Relaxed structures from a DFT study of one Ca atom on free-standing graphene with a four-atom hole (one C and its three neighbours)

They can include metastable forms and reference structures, such as a clean host or a free molecule. Learned potentials proposed many of the starting structures, and made any amorphous part.

A slab (C68Ca), relaxed in r2SCAN+rVV10:
69
Lattice="14.7285 0 0 -7.3642 12.7552 0 0 0 14" pbc="T T F"
C 2.114 1.221 6.404
C 12.614 1.22 6.398
C 4.809 1.389 6.44
C 7.363 1.413 6.441
C 9.917 1.389 6.434
C 3.508 2.026 6.437
C 11.218 2.026 6.43
C -0.887 2.096 6.413
C 0.885 2.097 6.416
C 6.091 2.109 6.438
C 8.635 2.109 6.436
C -1.164 3.515 6.441
C 1.161 3.514 6.445
C 3.607 3.472 6.439
C 6.115 3.531 6.435
C 8.611 3.531 6.432
C 11.119 3.471 6.433
C -2.408 4.211 6.442
C 2.406 4.212 6.447
C 4.871 4.222 6.438
C 9.855 4.222 6.432
C -0.002 4.291 6.447
C 7.363 4.252 6.433
C -2.445 5.652 6.449
C 4.905 5.671 6.439
C 7.363 5.692 6.431
C 9.821 5.671 6.435
C -3.681 6.379 6.444
C 3.677 6.38 6.447
C 6.143 6.425 6.433
C 8.583 6.425 6.431
C -3.693 7.812 6.449
C 3.69 7.813 6.448
C 6.16 7.895 6.432
C 8.565 7.894 6.432
C -4.922 8.565 6.441
C 4.919 8.565 6.44
C 7.363 8.703 6.428
C -4.903 9.991 6.441
C 4.901 9.991 6.438
C 7.363 10.312 6.398
C -3.65 10.61 6.449
C 3.647 10.61 6.442
C -5.995 10.937 6.413
C 5.991 10.938 6.411
C -3.74 12.005 6.446
C 3.738 12.005 6.439
C -5.106 12.477 6.417
C 5.104 12.475 6.411
C -2.515 12.734 6.449
C 2.513 12.734 6.443
C -0.001 5.688 6.458
C 2.443 5.652 6.452
C -1.231 6.381 6.458
C 1.228 6.381 6.459
C -1.23 7.795 6.463
C 1.227 7.794 6.462
C -2.454 8.5 6.46
C -0.002 8.504 6.465
C 2.451 8.5 6.457
C -2.44 9.911 6.46
C -0.002 9.922 6.464
C 2.437 9.911 6.455
C -1.225 10.63 6.463
C 1.222 10.63 6.459
C -1.249 12.046 6.455
C 1.246 12.046 6.452
C -0.002 12.752 6.45
Ca -7.364 12.753 7.602
